Relaxed structures: Im-3m Nb(111) on C2/c Lu2SiO5(11-1)

4 cells of Nb(111) on 1 of Lu2SiO5(11-1), with [1-21] along [1-10]; the film is strained by +0.2% and −3.6% in the plane and +3.3% along its normal. The learned potential PET-MAD placed the film on the substrate, for up to three pairs of terminations. DFT then relaxed up to 6 Å on each side of the interface, with the rest of the substrate held and the rest of the film rigid, and the same atoms of each slab alone.

The interface (Lu32Nb52O80Si16), relaxed in r2SCAN+rVV10:
180
Lattice="7.7949 0 0 -0.1681 9.3127 0 0 0 48" pbc="T T F"
O 3.351 8.347 7.001
O 0.935 3.575 7.156
Lu 3.955 6.334 7.37
O 0.487 0.863 7.705
O 5.238 4.662 7.775
Lu 1.32 8.329 7.848
O 2.917 1.814 7.859
Si 1.365 2.218 7.915
O 2.158 6.203 8.299
Lu 4.29 0.449 8.538
O 7.358 7.1 8.597
Lu 0.434 4.937 8.665
O 4.708 7.141 9.147
O 5.321 2.286 9.184
Si 5.157 3.9 9.188
O 1.047 2.714 9.515
Si 6.204 7.616 9.632
O 2.409 8.711 9.622
O 6.014 9.218 9.716
O 6.543 4.283 10.039
O 3.869 4.375 10.087
Lu 7.049 1.829 10.492
Lu 3.077 6.433 10.537
O 1.301 5.29 10.726
O 6.37 7.039 11.141
Si 2.051 9.252 11.13
Lu 2.283 3.304 11.223
O 0.656 0.202 11.343
O 3.123 1.267 11.332
Lu 7.297 5.178 11.882
O 2.678 8.057 12.026
O 0.356 3.135 12.178
O 6.133 1.327 12.418
O 3.627 5.735 12.598
Lu 6.776 8.572 12.693
O 3.398 3.175 13.211
Lu 4.197 1.124 13.275
O 5.827 4.277 13.251
O 0.074 6.772 13.337
Si 4.251 4.528 13.489
O 4.987 8.494 13.841
Lu 7.171 2.655 14.013
Lu 3.224 7.341 14.081
O 2.568 0.094 14.347
O 7.661 0.177 14.555
O 0.272 4.577 14.796
Si 0.128 6.194 14.854
O 5.318 1.778 15.047
O 3.912 5.032 15.015
Si 1.307 0.616 15.209
O 1.164 2.233 15.267
O 1.569 6.633 15.508
O 6.662 6.716 15.716
Lu 2.059 4.154 16.049
Lu 5.838 8.781 15.981
O 4.075 7.629 16.222
Si 4.979 2.282 16.573
O 1.362 0.038 16.725
O 3.403 2.534 16.812
Lu 5.033 5.686 16.787
O 5.832 3.635 16.851
Lu 2.286 7.551 17.37
O 5.603 1.075 17.465
O 3.097 5.482 17.645
O 1.102 3.691 17.882
O 6.391 8.098 18.062
Lu 1.913 1.622 18.157
Lu 6.961 3.487 18.74
O 6.162 5.538 18.676
O 0.796 6.64 18.715
O 2.837 9.135 18.802
Si 7.014 6.891 18.954
O 0.123 1.544 19.305
Lu 6.156 0.392 19.546
Lu 2.14 5.019 19.478
O 5.332 2.457 19.812
O 2.63 2.54 20.02
O 3.035 6.94 20.261
Si 2.892 8.557 20.318
O 0.287 4.141 20.512
O 6.676 7.395 20.48
Si 4.071 2.979 20.674
O 3.927 4.596 20.731
O 4.333 8.996 20.972
O 1.631 9.079 21.18
Lu 0.974 1.832 21.446
Lu 4.822 6.518 21.514
O 7.007 0.679 21.686
Si -0.052 4.645 22.038
O 4.125 2.401 22.19
O 6.167 4.897 22.276
O 0.801 5.998 22.316
Lu 0.002 8.049 22.252
Lu 5.218 0.601 22.835
O 0.571 3.438 22.929
O 5.853 7.807 23.055
O 3.78 6.069 23.31
O 1.541 1.168 23.531
Lu 4.633 4.027 23.539
O 5.707 2.234 24.209
O 1.109 7.914 24.194
O 3.562 8.986 24.185
Lu 1.897 5.858 24.268
Si 1.992 9.268 24.405
O 2.911 3.933 24.817
Lu 4.966 7.339 24.91
Lu 1.172 2.752 25.131
O 5.449 5.058 25.247
O 5.953 9.263 25.46
Si 5.875 1.54 25.643
O 0.326 4.783 25.551
O 1.825 0.501 25.924
O 3.169 6.488 25.985
Si 6.744 5.296 26.243
O 7.299 1.961 26.32
O 6.712 6.915 26.379
O 4.722 2.068 26.67
Lu 3.856 4.237 26.8
Lu -0.13 8.817 26.901
O 2.175 3.049 27.278
O 6.142 4.46 27.543
Si 3.108 7.167 27.484
O 4.061 8.493 27.535
Lu 2.994 1.024 27.689
O 1.531 7.568 27.697
Lu 6.687 2.447 28.349
O 3.783 5.953 28.354
O 0.81 1.083 28.484
Nb 1.728 2.888 29.426
Nb 5.071 9.031 29.546
Nb 5.302 4.87 29.651
Nb 1.007 7.107 29.745
Nb 0.17 0.183 30.271
Nb 4.073 2.382 30.49
Nb 3.765 6.968 30.532
Nb 0.12 4.669 30.647
Nb 2.761 0.055 31.363
Nb 6.423 7.04 31.367
Nb 6.625 2.37 31.458
Nb 2.65 4.755 31.555
Nb 5.335 0.044 32.403
Nb 1.428 2.382 32.41
Nb 5.237 4.705 32.472
Nb 1.262 7.136 32.494
Nb 0.113 0.072 33.376
Nb 4.002 2.367 33.383
Nb 0.022 4.733 33.446
Nb 3.886 7.065 33.438
Nb 2.702 0.097 34.412
Nb 6.579 2.39 34.406
Nb 2.611 4.707 34.442
Nb 6.459 7.075 34.41
Nb 5.295 0.086 35.371
Nb 1.355 2.415 35.371
Nb 5.211 4.743 35.371
Nb 1.271 7.071 35.371
Nb 0.088 0.09 36.334
Nb 3.944 2.418 36.334
Nb 0.004 4.747 36.334
Nb 3.86 7.075 36.334
Nb 2.675 0.095 37.324
Nb 6.53 2.423 37.324
Nb 2.591 4.751 37.324
Nb 6.447 7.079 37.324
Nb 5.271 0.098 38.262
Nb 1.332 2.426 38.262
Nb 5.188 4.755 38.262
Nb 1.248 7.083 38.262
Nb 0.076 0.099 39.352
Nb 3.932 2.427 39.352
Nb -0.008 4.755 39.352
Nb 3.848 7.083 39.352
Nb 2.663 0.104 40.194
Nb 6.518 2.432 40.194
Nb 2.579 4.76 40.194
Nb 6.434 7.089 40.194
Nb 5.247 0.111 40.924
Nb 1.308 2.439 40.924
Nb 5.163 4.767 40.924
Nb 1.224 7.095 40.924

The strained slab of Im-3m Nb(111) alone (Nb52), relaxed in r2SCAN+rVV10:
52
Lattice="7.7949 0 0 -0.1681 9.3127 0 0 0 25.6" pbc="T T F"
Nb 5.326 0.038 7.288
Nb 1.384 2.366 7.289
Nb 5.239 4.694 7.288
Nb 1.302 7.02 7.287
Nb 0.12 0.046 8.026
Nb 3.975 2.374 8.026
Nb 0.036 4.703 8.026
Nb 3.892 7.031 8.026
Nb 2.72 0.057 8.855
Nb 6.575 2.386 8.855
Nb 2.636 4.714 8.855
Nb 6.491 7.042 8.854
Nb 5.307 0.055 9.927
Nb 1.367 2.382 9.928
Nb 5.223 4.712 9.928
Nb 1.284 7.039 9.927
Nb 0.112 0.059 10.835
Nb 3.967 2.387 10.835
Nb 0.028 4.716 10.835
Nb 3.883 7.044 10.835
Nb 2.697 0.06 11.845
Nb 6.553 2.388 11.845
Nb 2.614 4.716 11.846
Nb 6.469 7.045 11.845
Nb 5.291 0.065 12.802
Nb 1.351 2.393 12.802
Nb 5.207 4.721 12.802
Nb 1.267 7.05 12.802
Nb 0.084 0.069 13.765
Nb 3.94 2.397 13.765
Nb 0 4.725 13.765
Nb 3.856 7.053 13.765
Nb 2.671 0.074 14.755
Nb 6.527 2.402 14.755
Nb 2.587 4.73 14.755
Nb 6.443 7.058 14.755
Nb 5.268 0.077 15.693
Nb 1.328 2.405 15.693
Nb 5.184 4.733 15.693
Nb 1.244 7.061 15.693
Nb 0.072 0.078 16.783
Nb 3.928 2.406 16.783
Nb -0.012 4.734 16.783
Nb 3.844 7.062 16.783
Nb 2.659 0.083 17.625
Nb 6.514 2.411 17.625
Nb 2.575 4.739 17.625
Nb 6.43 7.067 17.625
Nb 5.244 0.089 18.355
Nb 1.304 2.418 18.355
Nb 5.159 4.746 18.355
Nb 1.22 7.074 18.355
